Relaxed point defects in Hf3TiN4 (R-3m)

Each is one defect in a periodic cell, named by the atoms that it adds and removes. Nearby atoms may have rearranged, and its site needn't be the most stable one. Unless it was free, the lattice is the bulk crystal's, which may come from another functional.

Tc in place of one Hf atom (Hf26N36TcTi9), relaxed in r2SCAN:
72
Lattice="4.742 8.2133 0 -9.4839 0 0 -1.5807 0.9126 10.2615" pbc="T T T"
Hf -6.363 0.008 0.002
Tc 0 0 0
Hf 1.561 2.703 0
Hf -3.188 5.507 0.002
Hf 0.005 5.473 0.007
Hf 3.181 5.51 0
N -6.332 1.814 1.323
N -3.154 1.821 1.316
N 0.001 1.847 1.345
N -4.737 4.577 1.323
N -1.595 4.557 1.309
N 1.59 4.558 1.313
N -3.141 7.289 1.343
N -0.002 7.316 1.309
N 3.143 7.289 1.345
Hf -7.914 0.909 2.637
Hf -4.742 0.91 2.649
Hf -1.574 0.909 2.639
Hf -6.321 3.649 2.626
Hf -3.159 3.652 2.649
Hf -4.744 6.399 2.637
Hf -0.003 3.679 2.682
Hf -1.554 6.373 2.676
Hf 1.554 6.377 2.682
N -7.91 2.73 3.907
N -4.741 2.737 3.913
N -1.576 2.728 3.914
N -6.319 5.485 3.907
N -3.17 5.484 3.91
N 0.005 5.473 3.944
N -4.74 8.212 3.915
N -1.592 8.216 3.91
N 1.591 8.214 3.914
Ti -6.32 1.829 5.145
Ti -3.154 1.821 5.134
Ti -0.014 1.802 5.131
Ti -4.744 4.559 5.145
Ti -1.579 4.567 5.116
Ti 1.581 4.563 5.131
Ti -3.168 7.305 5.127
Ti -0.003 7.297 5.116
Ti 3.175 7.324 5.131
N -7.914 0.912 6.348
N -1.582 0.914 6.347
N -6.327 3.653 6.318
N -4.747 6.398 6.348
N -1.581 6.388 6.349
N -4.731 0.909 6.352
N -3.153 3.642 6.352
N -0.004 3.641 6.354
N 1.587 6.396 6.354
Hf -7.877 2.749 7.579
Hf -1.579 2.727 7.625
Hf -4.769 2.753 7.585
Hf -6.319 5.447 7.579
Hf -3.164 5.474 7.612
Hf -0.002 5.477 7.636
Hf -4.749 8.217 7.623
Hf -1.581 8.216 7.612
Hf 1.591 8.217 7.625
N -9.465 1.837 8.917
N -3.182 1.837 8.918
N -1.586 4.549 8.938
N -7.913 4.568 8.949
N -6.324 7.279 8.917
N -3.169 7.305 8.945
N 0.01 7.312 8.938
N -6.321 1.81 8.953
N -4.727 4.569 8.953
Hf -3.134 3.619 10.26
Hf -6.328 3.653 10.254
Hf 0.041 9.118 10.26

Tc in place of one Ti atom (Hf27N36TcTi8), relaxed in r2SCAN:
72
Lattice="4.742 8.2133 0 -9.4839 0 0 -1.5807 0.9126 10.2615" pbc="T T T"
Hf -3.153 0.008 0.001
Hf -4.742 2.738 0
Hf -1.583 2.726 0.001
Hf -3.151 5.493 0
Hf -4.74 8.212 0.007
Hf -1.591 8.196 0
N -6.333 1.818 1.336
N -3.166 1.828 1.307
N 0.014 1.816 1.337
N -4.741 4.576 1.336
N -1.583 4.578 1.332
N 1.581 4.563 1.328
N -0.014 7.295 1.332
N 3.177 7.293 1.337
N -3.162 7.301 1.351
Hf -4.714 0.925 2.63
Hf -1.608 0.928 2.638
Hf -3.158 3.62 2.63
Hf 0.004 3.653 2.643
Hf 1.58 6.384 2.643
Hf -7.904 0.896 2.688
Hf -6.329 3.654 2.662
Hf -4.728 6.397 2.688
Hf -1.593 6.395 2.691
N -7.906 2.74 3.921
N -4.746 2.74 3.919
N -1.575 2.74 3.919
N -3.16 5.42 3.914
N -6.326 5.477 3.921
N 0.003 5.474 3.921
N -4.791 8.242 3.918
N -1.532 8.24 3.914
N 1.582 8.207 3.919
Ti -6.311 1.846 5.131
Ti -3.163 1.826 5.126
Ti -0.012 1.862 5.129
Ti -4.754 4.542 5.131
Ti -1.568 4.526 5.132
Ti -7.902 4.562 5.135
Tc -3.161 7.301 5.131
Ti 0.038 7.308 5.132
Ti 3.124 7.293 5.129
N -4.739 0.912 6.341
N -1.584 0.915 6.34
N -7.904 0.968 6.347
N -6.319 3.648 6.342
N -3.159 3.648 6.341
N -0.006 3.648 6.343
N -4.79 6.361 6.347
N -1.531 6.36 6.344
N 1.58 6.394 6.343
Hf -4.736 2.734 7.599
Hf -1.584 2.735 7.618
Hf -7.907 2.768 7.631
Hf -6.351 5.464 7.631
Hf -3.161 5.492 7.573
Hf 0.027 5.46 7.624
Hf -4.73 8.206 7.57
Hf -1.595 8.205 7.573
Hf 1.581 8.218 7.618
N -9.482 1.81 8.929
N -6.324 1.812 8.926
N -3.162 1.825 8.933
N -4.732 4.57 8.926
N -1.595 4.572 8.925
N -6.308 7.307 8.929
N -3.16 7.3 8.91
N -0.015 7.309 8.925
N -7.898 4.56 8.955
Hf 0.003 3.662 10.26
Hf -1.582 6.389 10.254
Hf 1.572 6.38 10.26

Tc in place of one N atom (Hf27N35TcTi9), relaxed in r2SCAN:
72
Lattice="4.742 8.2133 0 -9.4839 0 0 -1.5807 0.9126 10.2615" pbc="T T T"
Hf -0.011 5.482 0.002
Hf -4.731 8.207 0.009
N -6.316 1.824 1.312
N -3.161 1.825 1.32
N -0.007 1.835 1.313
N -1.601 4.548 1.277
N -4.738 4.558 1.312
N 1.597 4.553 1.268
N -3.149 7.294 1.322
N 0.002 7.325 1.277
N 3.149 7.302 1.313
Hf -4.742 0.901 2.634
Hf -6.337 3.658 2.639
Hf -3.152 3.656 2.634
Hf 0.005 3.674 2.58
Hf -1.558 6.375 2.57
Hf 1.562 6.372 2.58
Hf -7.921 0.903 2.664
Hf -1.561 0.901 2.669
Hf -4.742 6.409 2.664
N -4.742 2.738 3.888
N -7.881 2.799 3.886
N -1.602 2.801 3.883
N -6.364 5.425 3.886
N -3.116 5.43 3.882
N -0.004 5.478 3.89
N -1.518 8.197 3.882
N 1.515 8.2 3.883
Tc -4.743 8.214 4.761
Ti 0.001 2.251 5.033
Ti -2.795 7.089 5.034
Ti 2.793 7.087 5.033
Ti -1.583 4.562 5.136
Ti 1.574 4.567 5.13
Ti -0.001 7.303 5.136
Ti -6.29 1.841 5.157
Ti -3.193 1.843 5.158
Ti -4.739 4.527 5.157
N -7.898 0.918 6.302
N -4.739 0.904 6.335
N -1.587 0.916 6.302
N -6.333 3.656 6.331
N -3.153 3.652 6.335
N -4.744 6.38 6.302
N 0 3.716 6.423
N -1.521 6.354 6.423
N 1.523 6.356 6.423
Hf -7.884 2.738 7.626
Hf -4.745 2.739 7.594
Hf -1.596 2.735 7.624
Hf -6.313 5.459 7.626
Hf -3.175 5.463 7.615
Hf 0.002 5.474 7.636
Hf -4.741 8.213 7.6
Hf -1.577 8.232 7.615
Hf 1.576 8.228 7.624
N -9.492 1.824 8.913
N -6.315 1.823 8.941
N -3.161 1.825 8.938
N -4.736 4.557 8.941
N -6.326 7.308 8.913
N -3.154 7.296 8.919
N -7.909 4.566 8.961
N -1.582 4.565 8.961
N -0.002 7.3 8.961
Hf -7.922 0.914 10.231
Hf -4.734 0.927 10.248
Hf -6.318 3.648 10.239
Hf -3.169 3.636 10.248
Hf -4.753 6.404 10.231
Hf -9.479 3.624 10.257
Hf -7.878 6.397 10.257
